Relaxed structures from a DFT study of these cases:
- trichloro(cyclopentadienyl)hafnium adsorbed on a full inhibitor layer of acetic acid (bound by AcOH + OH* → C2H3O2* + H2O; 3.4 per nm²) on amorphous SiO2 with 4.1 OH per nm²
- the reaction [C2H3O2]* + HfCpCl3 → Cl* + [C2H3O2]Hf(C5H5)Cl2 (HfCpCl3 = trichloro(cyclopentadienyl)hafnium) at a full inhibitor layer of acetic acid (bound by AcOH + OH* → C2H3O2* + H2O; 3.4 per nm²) on amorphous SiO2 with 4.1 OH per nm²
- the reaction O-H* + HfCpCl3 → O-Hf(C5H5)Cl2* + HCl (HfCpCl3 = trichloro(cyclopentadienyl)hafnium) at a full inhibitor layer of acetic acid (bound by AcOH + OH* → C2H3O2* + H2O; 3.4 per nm²) on amorphous SiO2 with 4.1 OH per nm²
- the reaction O-H* + HfCpCl3 → O-HfCl3* + CpH (HfCpCl3 = trichloro(cyclopentadienyl)hafnium) at a full inhibitor layer of acetic acid (bound by AcOH + OH* → C2H3O2* + H2O; 3.4 per nm²) on amorphous SiO2 with 4.1 OH per nm²
- trichloro(cyclopentadienyl)hafnium adsorbed on a full inhibitor layer of acetic acid (bound by AcOH + OH* → C2H3O2* + H2O; 3.4 per nm²), less one molecule per cell, on amorphous SiO2 with 4.1 OH per nm²
- the reaction O-H* + HfCpCl3 → O-Hf(C5H5)Cl2* + HCl (HfCpCl3 = trichloro(cyclopentadienyl)hafnium) at a full inhibitor layer of acetic acid (bound by AcOH + OH* → C2H3O2* + H2O; 3.4 per nm²), less one molecule per cell, on amorphous SiO2 with 4.1 OH per nm²
- the reaction [C2H3O2]* + HfCpCl3 → Cl* + [C2H3O2]Hf(C5H5)Cl2 (HfCpCl3 = trichloro(cyclopentadienyl)hafnium) at a full inhibitor layer of acetic acid (bound by AcOH + OH* → C2H3O2* + H2O; 3.4 per nm²), less one molecule per cell, on amorphous SiO2 with 4.1 OH per nm²
- the reaction O-H* + HfCpCl3 → O-HfCl3* + CpH (HfCpCl3 = trichloro(cyclopentadienyl)hafnium) at a full inhibitor layer of acetic acid (bound by AcOH + OH* → C2H3O2* + H2O; 3.4 per nm²), less one molecule per cell, on amorphous SiO2 with 4.1 OH per nm²

They can include metastable forms and reference structures, such as a clean host or a free molecule. Learned potentials proposed many of the starting structures, and made any amorphous part.

A slab (C15Cl3H27HfO65Si29), relaxed in r2SCAN+rVV10 with the first 34 atoms held:
140
Lattice="12.0481 0 0 -0.1842 12.0409 0 0 0 30" pbc="T T F"
H 6.495 8.504 6
H 1.397 2.37 6.221
H 5.891 4.253 6.189
H 11.44 11.547 6.235
O 0.269 11.591 6.618
O 0.771 2.226 6.933
O 8.161 3.645 7.092
H 10.633 4.226 7.212
Si 6.606 3.958 7.436
Si 6.571 8.685 7.449
Si 0.771 0.764 7.654
O 7.192 10.182 7.744
H 2.94 4.14 7.884
Si 9.444 3.98 8.027
O 5.941 2.668 8.148
O 7.549 7.546 8.092
O 5.076 8.57 8.086
O 2.237 0.405 8.21
O 6.488 5.182 8.481
O 9.145 0.083 8.704
O 11.695 0.874 8.784
O 9.067 5.368 8.81
O 3.884 10.753 8.875
O 9.703 2.679 8.951
Si 7.654 6.183 8.968
Si 7.948 10.878 9.001
Si 3.326 0.06 9.346
Si 10.2 1.178 9.301
Si 4.285 9.267 9.312
O 8.806 9.659 9.647
O 2.968 8.441 9.835
O 6.863 11.426 10.101
O 5.329 9.28 10.562
O 2.308 11.819 10.685
Si 3 4.292 9.329
O 2.987 5.886 9.48
O 4.473 1.163 9.659
Si 5.353 2.52 9.657
O 4.373 3.749 9.989
O 1.792 3.56 10.126
O 7.296 6.466 10.512
Si 2.835 7.025 10.585
O 6.539 2.642 10.769
O 10.333 1.103 10.908
Si 9.201 9.483 11.215
O 1.401 6.797 11.308
O 10.684 10.004 11.495
O 11.742 3.274 11.573
O 4.13 7.036 11.583
Si 1.315 3.306 11.659
O 9.009 7.969 11.73
Si 7.102 11.485 11.712
O 9.044 3.176 11.773
Si 10.459 2.368 11.928
Si 7.671 7.086 11.943
Si 4.972 8.4 11.922
Si 7.597 2.459 11.975
Si 1.997 0.288 12.135
O 7.907 0.879 12.079
O 8.182 10.369 12.091
O 1.974 1.92 12.215
O 0.302 11.825 12.299
O 6.407 7.94 12.529
O 1.752 4.578 12.59
O 5.87 11.268 12.744
Si 1.206 6.104 12.779
Si 11.416 10.628 12.794
O 4.009 9.238 12.906
O 8.003 5.91 12.992
O 2.754 11.588 13.222
O 10.727 1.835 13.427
O 11.738 6.081 13.384
O 0.23 9.39 13.37
O 7.047 2.86 13.454
H 5.719 5.102 13.707
O 1.948 7.226 13.709
O 10.329 11.265 13.847
Si 3.349 10.281 13.965
H 4.368 6.155 14.257
Si 1.145 8.493 14.359
Si 5.89 11.374 14.385
Si 10.226 0.709 14.455
Si 8.551 5.714 14.49
C 5.165 5.476 14.561
O 9.14 4.238 14.664
O 6.133 0.87 14.819
O 8.698 1.088 14.825
Si 7.325 1.95 14.782
Si 11.283 6.513 14.898
O 9.696 6.809 14.862
O 2.284 9.491 14.908
O 7.168 10.468 14.907
O 4.528 10.751 14.955
H 4.664 4.649 15.079
O 0.954 0.201 15.222
O 1.548 4.897 15.39
O 0.081 7.817 15.396
O 7.325 6.056 15.549
H 9.336 3.917 15.581
C 6.008 6.142 15.584
H 9.399 9.564 15.643
O 10.959 0.772 15.939
O 11.488 5.312 16.014
C 0.186 0.355 16.139
O 7.133 2.838 16.145
C 0.626 4.656 16.131
C 7.56 10.486 16.217
O 5.49 6.746 16.518
C 8.698 9.563 16.477
H 8.304 8.547 16.574
H 4.568 9.218 16.914
O 6.999 11.174 17.033
H 1.475 3.004 17.148
O 9.121 3.259 17.088
C 7.947 2.983 17.222
C 0.619 3.666 17.241
H 11.72 3.129 17.255
H 9.18 9.827 17.415
H 2.458 7.677 17.521
C 0.487 0.083 17.574
H 1.56 0.014 17.724
H -0.154 11.166 17.839
Cl 3.964 4.727 17.941
C 4.293 8.883 17.901
H 0.042 0.839 18.219
H 0.7 4.209 18.186
C 3.174 8.078 18.223
C 7.248 2.784 18.512
H 6.303 3.328 18.517
H 6.997 1.722 18.595
Hf 5.167 6.675 18.73
Cl 7.553 6.916 18.73
C 5.005 9.148 19.092
H 5.919 9.718 19.162
H 7.879 3.092 19.34
C 3.191 7.851 19.619
H 2.496 7.238 20.174
C 4.324 8.511 20.156
Cl 5.332 5.576 20.844
H 4.633 8.492 21.188

A slab (C15Cl3H27HfO65Si29), relaxed in r2SCAN+rVV10 with the first 34 atoms held:
140
Lattice="12.0481 0 0 -0.1842 12.0409 0 0 0 30" pbc="T T F"
H 6.495 8.504 6
H 1.397 2.37 6.221
H 5.891 4.253 6.189
H 11.44 11.547 6.235
O 0.269 11.591 6.618
O 0.771 2.226 6.933
O 8.161 3.645 7.092
H 10.633 4.226 7.212
Si 6.606 3.958 7.436
Si 6.571 8.685 7.449
Si 0.771 0.764 7.654
O 7.192 10.182 7.744
H 2.94 4.14 7.884
Si 9.444 3.98 8.027
O 5.941 2.668 8.148
O 7.549 7.546 8.092
O 5.076 8.57 8.086
O 2.237 0.405 8.21
O 6.488 5.182 8.481
O 9.145 0.083 8.704
O 11.695 0.874 8.784
O 9.067 5.368 8.81
O 3.884 10.753 8.875
O 9.703 2.679 8.951
Si 7.654 6.183 8.968
Si 7.948 10.878 9.001
Si 3.326 0.06 9.346
Si 10.2 1.178 9.301
Si 4.285 9.267 9.312
O 8.806 9.659 9.647
O 2.968 8.441 9.835
O 6.863 11.426 10.101
O 5.329 9.28 10.562
O 2.308 11.819 10.685
Si 3 4.292 9.329
O 2.988 5.887 9.48
O 4.473 1.163 9.659
Si 5.353 2.519 9.657
O 4.373 3.748 9.989
O 1.792 3.56 10.126
O 7.295 6.466 10.512
Si 2.836 7.025 10.585
O 6.54 2.642 10.768
O 10.333 1.103 10.909
Si 9.201 9.483 11.215
O 1.402 6.797 11.308
O 10.685 10.003 11.495
O 11.742 3.275 11.572
O 4.131 7.036 11.583
Si 1.315 3.306 11.659
O 9.01 7.968 11.729
Si 7.103 11.485 11.713
O 9.043 3.176 11.772
Si 10.459 2.369 11.928
Si 7.671 7.086 11.943
Si 4.973 8.4 11.922
Si 7.597 2.46 11.975
Si 1.998 0.287 12.135
O 7.908 0.879 12.078
O 8.183 10.369 12.091
O 1.974 1.92 12.213
O 0.304 11.823 12.3
O 6.408 7.941 12.528
O 1.754 4.577 12.589
O 5.872 11.268 12.746
Si 1.208 6.103 12.779
Si 11.416 10.628 12.795
O 4.008 9.238 12.905
O 8.004 5.91 12.991
O 2.756 11.588 13.223
O 10.726 1.837 13.428
O 11.74 6.079 13.384
O 0.228 9.389 13.373
O 7.046 2.86 13.453
H 5.712 5.107 13.722
O 1.95 7.226 13.708
O 10.329 11.267 13.846
Si 3.351 10.281 13.966
H 4.366 6.169 14.27
Si 1.145 8.491 14.36
Si 5.892 11.374 14.386
Si 10.225 0.711 14.456
Si 8.551 5.716 14.489
C 5.162 5.489 14.576
O 9.135 4.237 14.664
O 6.133 0.87 14.82
O 8.696 1.091 14.824
Si 7.322 1.952 14.781
Si 11.286 6.51 14.898
O 9.699 6.808 14.86
O 2.284 9.491 14.907
O 7.172 10.472 14.911
O 4.53 10.749 14.955
H 4.659 4.666 15.1
O 0.958 0.226 15.22
O 1.547 4.886 15.391
O 0.084 7.813 15.398
O 7.327 6.067 15.548
H 9.332 3.918 15.582
C 6.011 6.157 15.592
H 9.439 9.646 15.694
O 10.956 0.773 15.94
O 11.488 5.308 16.014
C 0.188 0.366 16.138
O 7.124 2.842 16.142
C 0.626 4.652 16.134
C 7.55 10.487 16.225
O 5.501 6.768 16.526
H 8.33 8.55 16.51
C 8.699 9.579 16.491
H 4.645 9.277 16.959
O 6.972 11.163 17.038
O 9.111 3.262 17.091
H 1.48 3.014 17.17
C 7.934 2.998 17.222
H 11.723 3.13 17.268
C 0.62 3.673 17.253
H 2.513 7.758 17.545
H 9.127 9.801 17.464
C 0.491 0.088 17.571
H 1.565 0.067 17.727
H -0.102 11.144 17.815
C 4.365 8.932 17.941
Cl 3.943 4.78 17.964
H 0.006 0.81 18.226
H 0.693 4.225 18.193
C 3.234 8.14 18.252
C 7.225 2.823 18.51
H 6.276 3.362 18.496
H 6.979 1.762 18.614
Hf 5.203 6.697 18.743
Cl 7.593 6.911 18.713
C 5.082 9.166 19.136
H 6.004 9.72 19.215
H 7.847 3.152 19.337
C 3.247 7.891 19.645
H 2.542 7.282 20.19
C 4.392 8.523 20.19
Cl 5.388 5.579 20.844
H 4.7 8.484 21.222

A slab (C10H22O65Si29), relaxed in r2SCAN+rVV10 with the first 34 atoms held:
126
Lattice="12.0481 0 0 -0.1842 12.0409 0 0 0 27.5" pbc="T T F"
H 6.495 8.504 6
H 1.397 2.37 6.221
H 5.891 4.253 6.189
H 11.44 11.547 6.235
O 0.269 11.591 6.618
O 0.771 2.226 6.933
O 8.161 3.645 7.092
H 10.633 4.226 7.212
Si 6.606 3.958 7.436
Si 6.571 8.685 7.449
Si 0.771 0.764 7.654
O 7.192 10.182 7.743
H 2.94 4.14 7.884
Si 9.444 3.98 8.027
O 5.941 2.668 8.148
O 7.549 7.546 8.092
O 5.076 8.57 8.086
O 2.237 0.405 8.21
O 6.488 5.182 8.481
O 9.145 0.083 8.704
O 11.695 0.874 8.784
O 9.067 5.368 8.81
O 3.884 10.753 8.875
O 9.703 2.679 8.951
Si 7.654 6.183 8.968
Si 7.948 10.878 9
Si 3.326 0.06 9.347
Si 10.2 1.178 9.301
Si 4.285 9.267 9.312
O 8.806 9.659 9.647
O 2.968 8.441 9.835
O 6.863 11.426 10.101
O 5.329 9.28 10.562
O 2.308 11.819 10.685
Si 3.003 4.296 9.329
O 3.001 5.891 9.473
O 4.473 1.163 9.659
Si 5.353 2.519 9.656
O 4.373 3.747 9.989
O 1.794 3.574 10.133
O 7.307 6.458 10.519
Si 2.844 7.024 10.583
O 6.543 2.645 10.76
O 10.338 1.106 10.908
Si 9.199 9.476 11.215
O 1.411 6.784 11.305
O 10.686 9.995 11.488
O 11.746 3.282 11.574
O 4.134 7.038 11.585
Si 1.32 3.309 11.664
O 9.007 7.964 11.736
Si 7.107 11.486 11.711
O 9.049 3.179 11.765
Si 10.464 2.373 11.924
Si 4.974 8.403 11.923
Si 7.602 2.465 11.964
Si 7.667 7.079 11.958
Si 1.999 0.287 12.135
O 7.908 0.883 12.072
O 8.19 10.374 12.091
O 1.971 1.918 12.212
O 0.306 11.816 12.3
O 6.41 7.955 12.523
O 1.761 4.571 12.609
O 5.877 11.267 12.745
Si 1.222 6.101 12.779
Si 11.42 10.616 12.786
O 4.01 9.242 12.907
O 7.975 5.922 13.031
O 2.758 11.592 13.223
O 10.735 1.832 13.421
O 7.05 2.866 13.442
O 11.756 6.07 13.387
O 0.232 9.378 13.363
O 1.958 7.225 13.71
O 10.338 11.256 13.844
H 5.63 4.96 14.01
Si 3.352 10.284 13.968
Si 10.226 0.703 14.439
Si 1.152 8.489 14.357
Si 5.887 11.381 14.384
Si 8.541 5.725 14.528
H 4.931 6.505 14.467
O 9.173 4.247 14.629
O 6.125 0.881 14.807
O 8.696 1.078 14.796
Si 7.328 1.946 14.759
C 5.181 5.508 14.838
Si 11.286 6.516 14.887
O 9.706 6.824 14.852
O 2.279 9.501 14.904
O 7.159 10.483 14.931
O 4.527 10.76 14.958
O 0.973 0.278 15.226
H 4.266 5.024 15.174
O 0.087 7.814 15.394
H 9.38 3.918 15.532
O 1.571 4.911 15.49
O 7.407 6.027 15.663
H 9.422 9.57 15.729
O 10.948 0.763 15.93
O 11.479 5.313 16.013
C 6.128 5.652 15.985
C 0.183 0.376 16.132
O 7.149 2.839 16.12
C 0.61 4.668 16.178
C 7.588 10.533 16.226
H 8.208 8.518 16.421
C 8.646 9.517 16.493
O 7.134 11.313 17.022
O 9.131 3.212 17.095
O 5.841 5.522 17.141
C 7.948 2.97 17.203
H 11.686 3.084 17.209
H 1.441 3.04 17.254
C 0.555 3.668 17.282
H 9.059 9.664 17.486
C 0.468 0.063 17.564
H 1.541 0.031 17.73
H -0.139 11.12 17.782
H 12.028 0.777 18.225
H 0.515 4.203 18.234
H 6.737 1.843 18.506
C 7.207 2.828 18.48
H 6.415 3.58 18.499
H 7.879 2.961 19.322

A slab (C10H22O65Si29), relaxed in r2SCAN+rVV10 with the first 34 atoms held:
126
Lattice="12.0481 0 0 -0.1842 12.0409 0 0 0 27.5" pbc="T T F"
H 6.495 8.504 6
H 1.397 2.37 6.221
H 5.891 4.253 6.189
H 11.44 11.547 6.235
O 0.269 11.591 6.618
O 0.771 2.226 6.933
O 8.161 3.645 7.092
H 10.633 4.226 7.212
Si 6.606 3.958 7.436
Si 6.571 8.685 7.449
Si 0.771 0.764 7.654
O 7.192 10.182 7.743
H 2.94 4.14 7.884
Si 9.444 3.98 8.027
O 5.941 2.668 8.148
O 7.549 7.546 8.092
O 5.076 8.57 8.086
O 2.237 0.405 8.21
O 6.488 5.182 8.481
O 9.145 0.083 8.704
O 11.695 0.874 8.784
O 9.067 5.368 8.81
O 3.884 10.753 8.875
O 9.703 2.679 8.951
Si 7.654 6.183 8.968
Si 7.948 10.878 9
Si 3.326 0.06 9.347
Si 10.2 1.178 9.301
Si 4.285 9.267 9.312
O 8.806 9.659 9.647
O 2.968 8.441 9.835
O 6.863 11.426 10.101
O 5.329 9.28 10.562
O 2.308 11.819 10.685
Si 3.011 4.295 9.33
O 3.027 5.892 9.454
O 4.474 1.162 9.658
Si 5.359 2.515 9.659
O 4.376 3.742 9.991
O 1.8 3.606 10.161
O 7.309 6.452 10.518
Si 2.859 7.02 10.563
O 6.545 2.646 10.765
O 10.335 1.097 10.908
Si 9.195 9.478 11.216
O 1.403 6.779 11.25
O 10.681 9.996 11.489
O 11.737 3.27 11.57
O 4.132 7.034 11.581
Si 1.306 3.302 11.678
O 9.014 7.962 11.733
Si 7.098 11.486 11.715
O 9.048 3.174 11.772
Si 10.456 2.358 11.93
Si 4.98 8.398 11.926
Si 7.597 2.463 11.979
Si 7.682 7.071 11.953
Si 1.993 0.276 12.138
O 7.902 0.882 12.071
O 8.176 10.365 12.089
O 1.966 1.915 12.22
O 0.299 11.81 12.294
O 6.415 7.933 12.518
O 1.702 4.577 12.649
Si 1.163 6.118 12.71
O 5.863 11.273 12.743
Si 11.401 10.624 12.793
O 4.007 9.229 12.905
O 8.013 5.905 13.013
O 2.741 11.567 13.224
O 11.7 6.11 13.324
O 10.734 1.83 13.429
O 0.199 9.371 13.379
O 7.052 2.883 13.451
H 5.53 5.36 13.635
O 1.909 7.189 13.695
O 10.304 11.26 13.828
Si 3.353 10.267 13.973
H 4.173 6.286 14.341
Si 10.201 0.702 14.447
Si 1.129 8.483 14.354
Si 5.874 11.389 14.386
Si 8.505 5.687 14.535
C 5.074 5.718 14.558
O 9.111 4.195 14.71
O 6.105 0.891 14.803
O 8.673 1.094 14.775
Si 7.305 1.967 14.784
Si 11.277 6.491 14.861
O 9.693 6.752 14.907
O 2.278 9.462 14.895
O 7.159 10.499 14.911
O 4.515 10.766 14.958
O 0.898 0.18 15.217
H 4.84 4.829 15.152
H 9.837 4.097 15.34
C 6.025 6.562 15.334
H 2.172 5.405 15.421
O 0.085 7.771 15.395
O 7.257 5.967 15.537
H 9.383 9.577 15.744
O 11.523 5.194 15.836
O 5.79 7.627 15.827
O 10.905 0.754 15.939
C 0.151 0.405 16.14
O 7.221 2.791 16.187
C 7.524 10.503 16.225
C 0.504 4.42 16.314
C 1.836 5.086 16.408
H 8.164 8.518 16.438
C 8.603 9.516 16.503
O 0.255 3.297 16.642
O 5.068 3.209 16.689
H 2.564 4.396 16.825
C 6.158 2.858 17.047
H 1.758 5.987 17.02
O 7.001 11.234 17.028
H 9.007 9.677 17.499
C 0.496 0.298 17.585
H 1.559 0.112 17.697
H 11.787 11.52 18.025
H 0.206 1.216 18.093
H 6.771 1.383 18.408
C 6.546 2.453 18.427
H 7.457 2.971 18.727
H 5.736 2.653 19.122

A slab (C15Cl3H27HfO65Si29), relaxed in r2SCAN+rVV10 with the first 34 atoms held:
140
Lattice="12.0481 0 0 -0.1842 12.0409 0 0 0 30" pbc="T T F"
H 6.495 8.504 6
H 1.397 2.37 6.221
H 5.891 4.253 6.189
H 11.44 11.547 6.235
O 0.269 11.591 6.618
O 0.771 2.226 6.933
O 8.161 3.645 7.092
H 10.633 4.226 7.212
Si 6.606 3.958 7.436
Si 6.571 8.685 7.449
Si 0.771 0.764 7.654
O 7.192 10.182 7.744
H 2.94 4.14 7.884
Si 9.444 3.98 8.027
O 5.941 2.668 8.148
O 7.549 7.546 8.092
O 5.076 8.57 8.086
O 2.237 0.405 8.21
O 6.488 5.182 8.481
O 9.145 0.083 8.704
O 11.695 0.874 8.784
O 9.067 5.368 8.81
O 3.884 10.753 8.875
O 9.703 2.679 8.951
Si 7.654 6.183 8.968
Si 7.948 10.878 9.001
Si 3.326 0.06 9.346
Si 10.2 1.178 9.301
Si 4.285 9.267 9.312
O 8.806 9.659 9.647
O 2.968 8.441 9.835
O 6.863 11.426 10.101
O 5.329 9.28 10.562
O 2.308 11.819 10.685
Si 3.015 4.309 9.324
O 3.054 5.904 9.448
O 4.476 1.161 9.66
Si 5.353 2.517 9.656
O 4.372 3.741 9.993
O 1.794 3.627 10.141
O 7.363 6.393 10.558
Si 2.849 7.021 10.566
O 6.536 2.656 10.771
O 10.326 1.09 10.91
O 1.393 6.753 11.234
Si 9.201 9.46 11.213
O 10.698 9.976 11.462
O 11.752 3.266 11.562
O 4.11 7.05 11.599
O 9.066 3.195 11.69
Si 1.322 3.332 11.665
Si 7.115 11.48 11.706
O 8.999 7.958 11.756
Si 10.463 2.373 11.902
Si 7.625 2.493 11.947
Si 4.959 8.417 11.926
Si 7.671 7.049 12.008
Si 1.974 0.306 12.119
O 7.864 0.899 12.109
O 8.229 10.4 12.082
O 1.989 1.942 12.193
O 0.265 11.872 12.267
O 6.4 7.957 12.481
O 1.719 4.596 12.632
Si 1.187 6.141 12.731
O 5.875 11.171 12.693
Si 11.39 10.655 12.75
O 4.003 9.258 12.918
O 7.942 6.012 13.234
O 2.689 11.584 13.212
O 11.717 6.135 13.334
O 10.653 1.895 13.433
O 0.207 9.454 13.388
O 7.212 2.977 13.452
O 1.924 7.299 13.615
O 10.291 11.307 13.778
Si 3.338 10.307 13.968
H 5.668 5.698 14.336
Si 1.143 8.537 14.338
Si 5.869 11.378 14.321
Si 10.202 0.725 14.439
H 4.213 6.727 14.389
O 6.102 0.923 14.534
H 4.678 3.119 14.568
Si 7.313 1.938 14.699
Si 8.19 6.369 14.834
Si 11.273 6.571 14.846
O 8.695 1.131 14.89
C 5.109 6.423 14.928
O 9.727 6.903 14.891
O 2.266 9.533 14.911
O 7.186 10.617 14.939
O 4.468 10.918 14.92
O 1.06 0.819 15.13
O 7.225 7.663 15.16
C 5.879 7.653 15.317
O 0.115 7.824 15.379
O 1.78 5.237 15.506
C 4.545 3.052 15.65
O 5.328 8.617 15.772
O 11.001 0.675 15.884
H 4.271 2.016 15.86
O 11.618 5.299 15.887
H 4.777 5.958 15.857
H 9.282 9.692 15.941
C 0.293 0.583 16.031
H 3.76 3.736 15.96
O 7.945 5.278 15.96
O 6.945 2.777 16.076
C 0.864 4.992 16.242
C 7.458 10.772 16.271
C 5.809 3.395 16.355
H 10.546 4.259 16.534
C 8.59 9.933 16.746
O 6.821 11.542 16.947
Cl 9.888 3.223 17.031
H 8.174 8.993 17.117
O 5.837 4.245 17.239
C 0.676 0.16 17.411
H 1.751 0.237 17.545
H 0.643 3.314 17.512
C 0.97 4.353 17.583
H 9.088 10.435 17.573
H 0.184 11.162 17.555
H 2.005 4.384 17.911
Hf 7.767 5.124 18.025
H 0.138 0.753 18.152
Cl 9.783 6.501 18.178
H 0.312 4.855 18.294
Cl 6.419 7.052 18.315
H 8.074 2.12 18.942
C 7.889 3.058 19.443
H 5.668 3.147 19.488
C 6.615 3.591 19.749
H 9.929 3.843 19.882
C 8.859 3.953 19.956
C 6.797 4.814 20.422
C 8.183 5.038 20.553
H 6.017 5.484 20.74
H 8.647 5.91 20.986

A slab (C15Cl2H26HfO65Si29), relaxed in r2SCAN+rVV10 with the first 34 atoms held:
138
Lattice="12.0481 0 0 -0.1842 12.0409 0 0 0 30" pbc="T T F"
H 6.495 8.504 6
H 1.397 2.37 6.221
H 5.891 4.253 6.189
H 11.44 11.547 6.235
O 0.269 11.591 6.618
O 0.771 2.226 6.933
O 8.161 3.645 7.092
H 10.633 4.226 7.212
Si 6.606 3.958 7.436
Si 6.571 8.685 7.449
Si 0.771 0.764 7.654
O 7.192 10.182 7.744
H 2.94 4.14 7.884
Si 9.444 3.98 8.027
O 5.941 2.668 8.148
O 7.549 7.546 8.092
O 5.076 8.57 8.086
O 2.237 0.405 8.21
O 6.488 5.182 8.481
O 9.145 0.083 8.704
O 11.695 0.874 8.784
O 9.067 5.368 8.81
O 3.884 10.753 8.875
O 9.703 2.679 8.951
Si 7.654 6.183 8.968
Si 7.948 10.878 9.001
Si 3.326 0.06 9.346
Si 10.2 1.178 9.301
Si 4.285 9.267 9.312
O 8.806 9.659 9.647
O 2.968 8.441 9.835
O 6.863 11.426 10.101
O 5.329 9.28 10.562
O 2.308 11.819 10.685
Si 3.013 4.301 9.323
O 3.039 5.896 9.449
O 4.474 1.162 9.661
Si 5.35 2.518 9.65
O 4.375 3.744 9.994
O 1.801 3.586 10.126
O 7.346 6.4 10.552
Si 2.848 7.018 10.565
O 6.55 2.655 10.741
O 10.326 1.092 10.911
O 1.398 6.757 11.24
Si 9.2 9.466 11.219
O 10.69 9.975 11.509
O 11.756 3.268 11.554
O 4.119 7.041 11.587
O 9.068 3.195 11.706
Si 1.328 3.317 11.655
O 8.986 7.961 11.745
Si 7.11 11.484 11.707
Si 10.469 2.376 11.902
Si 7.619 2.499 11.931
Si 4.956 8.412 11.922
Si 7.657 7.061 11.998
Si 1.975 0.285 12.127
O 7.857 0.905 12.107
O 8.222 10.405 12.086
O 1.972 1.922 12.21
O 0.275 11.834 12.297
O 6.394 7.968 12.495
O 1.749 4.583 12.6
Si 1.203 6.124 12.733
O 5.872 11.18 12.699
Si 11.384 10.64 12.809
O 3.993 9.247 12.911
O 7.917 6.02 13.219
O 2.71 11.583 13.224
O 11.736 6.105 13.321
O 10.678 1.895 13.431
O 7.146 2.994 13.411
O 0.174 9.427 13.46
O 1.94 7.279 13.621
O 10.282 11.322 13.826
Si 3.332 10.286 13.972
Si 5.855 11.394 14.324
Si 10.169 0.753 14.442
Si 1.142 8.493 14.37
O 6.042 0.945 14.532
H 5.603 5.809 14.487
H 4.238 6.946 14.582
Si 7.255 1.968 14.662
O 8.658 1.195 14.844
H 4.581 3.212 14.771
Si 8.252 6.381 14.792
Si 11.277 6.519 14.84
O 9.756 6.974 14.783
O 2.278 9.493 14.916
O 4.491 10.839 14.93
O 7.179 10.668 14.971
C 5.097 6.54 15.118
O 0.918 0.297 15.255
O 7.291 7.635 15.255
O 1.596 5.042 15.395
O 0.15 7.737 15.411
C 5.97 7.677 15.573
O 11.445 5.172 15.812
O 10.889 0.792 15.934
C 4.555 3.113 15.859
O 8.112 5.218 15.874
O 6.967 2.822 16.037
C 0.621 4.629 15.979
H 4.705 6.055 16.013
H 9.25 9.767 16.05
C 0.111 0.357 16.148
H 4.321 2.067 16.068
O 5.542 8.606 16.199
H 3.795 3.776 16.263
C 7.432 10.881 16.302
C 5.88 3.45 16.443
H 1.422 2.792 16.654
C 8.547 10.056 16.83
O 6.79 11.684 16.933
C 0.658 3.504 16.96
H 11.739 3.022 17.058
H 8.115 9.136 17.23
O 6.007 4.291 17.327
H 9.584 2.493 17.411
H 9.033 10.584 17.647
C 0.164 12.003 17.566
H 11.738 11.031 17.729
H 1.23 11.91 17.755
H 0.946 3.91 17.933
Hf 8.028 5.177 17.904
Cl 9.699 6.931 17.962
H 11.926 0.666 18.252
C 9.219 3.018 18.281
H 7.2 2.13 18.538
H 10.874 4.413 18.828
C 7.946 2.833 18.873
C 9.899 4.006 19.034
Cl 6.513 6.652 18.971
C 7.839 3.708 19.976
C 9.044 4.433 20.077
H 6.972 3.83 20.607
H 9.259 5.219 20.784
